Relaxed surfaces of Sc2NbN3 (I4/mmm)

Miller indices refer to the conventional cell with roughly a = 3.2 Å, c = 13.4 Å. A slab's termination, or an adsorbate's site, needn't be the most stable one. Unless it was free, the lattice is the bulk crystal's, which may come from another functional.

A (110) slab (12 N, 4 Nb and 8 Sc atoms), relaxed in RPBE:
24
Lattice="4.4855 0 0 -2.2428 6.7443 0 0 0 21.6283" pbc="T T F"
N 2.243 0 7.43
N 0 2.17 7.414
N 2.243 4.575 7.414
Sc 2.243 2.232 7.478
Sc 0 4.512 7.478
Nb 0 0 7.661
N 2.243 2.238 9.64
N 0 4.506 9.64
N 0 0 9.719
Nb 2.243 0 9.668
Sc 0 2.255 9.709
Sc 2.243 4.489 9.709
N 2.243 0 11.91
Sc 2.243 2.255 11.919
Sc 0 4.489 11.919
Nb 0 0 11.961
N 0 2.238 11.988
N 2.243 4.506 11.988
Nb 2.243 0 13.967
N 0 0 14.199
Sc 0 2.232 14.151
N 2.243 2.17 14.215
Sc 2.243 4.512 14.151
N 0 4.575 14.215

A (110) slab with N added as an adsorbate (25 N, 8 Nb and 16 Sc atoms), relaxed in RPBE with the first 24 atoms held:
49
Lattice="2.2428 6.7443 0 -8.971 0 0 0 0 21.6283" pbc="T T F"
N -6.728 0 6.18
N -2.243 0 6.18
Sc -6.728 2.232 6.228
N -4.486 2.17 6.164
Sc -2.243 2.232 6.228
N 0 2.17 6.164
Sc -4.486 4.512 6.228
Sc 0 4.512 6.228
N -6.728 4.575 6.164
N -2.243 4.575 6.164
Nb -4.486 0 6.411
Nb 0 0 6.411
Nb -6.728 0 8.418
Nb -2.243 0 8.418
N -6.728 2.238 8.39
N -2.243 2.238 8.39
N -4.486 4.506 8.39
N 0 4.506 8.39
N -4.486 0 8.469
N 0 0 8.469
Sc -4.486 2.255 8.459
Sc 0 2.255 8.459
Sc -6.728 4.489 8.459
Sc -2.243 4.489 8.459
Nb -4.34 0.002 10.613
N -2.242 0 10.645
Nb 2.1 6.743 10.609
N -6.729 0.001 10.728
N -4.485 2.24 10.735
Sc -2.235 2.242 10.727
N -0.002 2.223 10.735
Sc -6.736 2.265 10.672
N -6.728 4.505 10.734
Sc -4.477 4.479 10.672
N -2.241 4.522 10.736
Sc -0.006 4.504 10.726
Nb -6.731 0.001 12.704
N -4.549 0.007 12.847
N -6.662 6.738 12.847
N -6.725 2.149 12.939
Sc -4.472 2.234 12.915
N -2.249 2.256 12.939
Sc -0.01 2.255 12.934
Sc -6.738 4.507 12.915
Sc -2.231 4.494 12.934
N 0.01 4.489 12.939
N -4.489 4.599 12.939
Nb -2.24 0 13.417
N 0.008 6.743 15.129

A (110) slab with N added as an adsorbate (25 N, 8 Nb and 16 Sc atoms), relaxed in RPBE with the first 24 atoms held:
49
Lattice="2.2428 6.7443 0 -8.971 0 0 0 0 21.6283" pbc="T T F"
N -6.728 0 6.18
N -2.243 0 6.18
Sc -6.728 2.232 6.228
N -4.486 2.17 6.164
Sc -2.243 2.232 6.228
N 0 2.17 6.164
Sc -4.486 4.512 6.228
Sc 0 4.512 6.228
N -6.728 4.575 6.164
N -2.243 4.575 6.164
Nb -4.486 0 6.411
Nb 0 0 6.411
Nb -6.728 0 8.418
Nb -2.243 0 8.418
N -6.728 2.238 8.39
N -2.243 2.238 8.39
N -4.486 4.506 8.39
N 0 4.506 8.39
N -4.486 0 8.469
N 0 0 8.469
Sc -4.486 2.255 8.459
Sc 0 2.255 8.459
Sc -6.728 4.489 8.459
Sc -2.243 4.489 8.459
Nb 2.215 6.738 10.627
N -6.745 0.004 10.671
Nb -4.475 0.011 10.737
N -2.239 0.013 10.693
N -4.486 2.249 10.747
N 0.002 2.218 10.734
Sc -6.726 2.264 10.682
Sc -2.244 2.258 10.685
N -6.715 4.514 10.724
Sc -4.478 4.497 10.689
N -2.253 4.508 10.738
Sc -0.003 4.495 10.692
Nb -6.6 0.003 12.716
Nb -2.377 0.012 12.838
N 0.01 4.484 12.754
N -6.706 6.741 12.837
Sc 0.016 2.122 12.904
Sc -4.494 2.272 12.921
N -4.496 0.028 12.997
N -6.735 2.168 12.962
N -2.24 2.153 12.979
Sc -2.216 4.496 12.987
Sc -6.733 4.569 12.969
N -4.479 4.576 12.978
N -0.025 4.984 14.065

A (110) slab (24 N, 8 Nb and 16 Sc atoms), relaxed in RPBE with the first 24 atoms held:
48
Lattice="2.2428 6.7443 0 -8.971 0 0 0 0 21.6283" pbc="T T F"
N -6.728 0 6.18
N -2.243 0 6.18
Sc -6.728 2.232 6.228
N -4.486 2.17 6.164
Sc -2.243 2.232 6.228
N 0 2.17 6.164
Sc -4.486 4.512 6.228
Sc 0 4.512 6.228
N -6.728 4.575 6.164
N -2.243 4.575 6.164
Nb -4.486 0 6.411
Nb 0 0 6.411
Nb -6.728 0 8.418
Nb -2.243 0 8.418
N -6.728 2.238 8.39
N -2.243 2.238 8.39
N -4.486 4.506 8.39
N 0 4.506 8.39
N -4.486 0 8.469
N 0 0 8.469
Sc -4.486 2.255 8.459
Sc 0 2.255 8.459
Sc -6.728 4.489 8.459
Sc -2.243 4.489 8.459
Nb -4.486 0 10.661
N -2.249 0.001 10.665
Nb 0 0 10.732
N -4.485 2.234 10.734
N -0.001 2.246 10.736
Sc -6.73 2.254 10.666
Sc -2.241 2.256 10.668
N -6.727 4.499 10.736
Sc -4.487 4.489 10.668
N -2.243 4.511 10.734
Sc 0.002 4.49 10.666
N -4.48 6.744 10.665
Nb -6.816 0.002 12.717
Nb 0.088 6.742 12.717
N -4.485 0 12.882
Sc -4.48 2.205 12.896
Sc -0.005 2.258 12.898
Sc -6.723 4.487 12.898
Sc -2.248 4.539 12.896
N 0 0 12.988
N -6.729 2.17 12.967
N -2.243 2.166 12.963
N -4.485 4.578 12.963
N 0.001 4.574 12.967
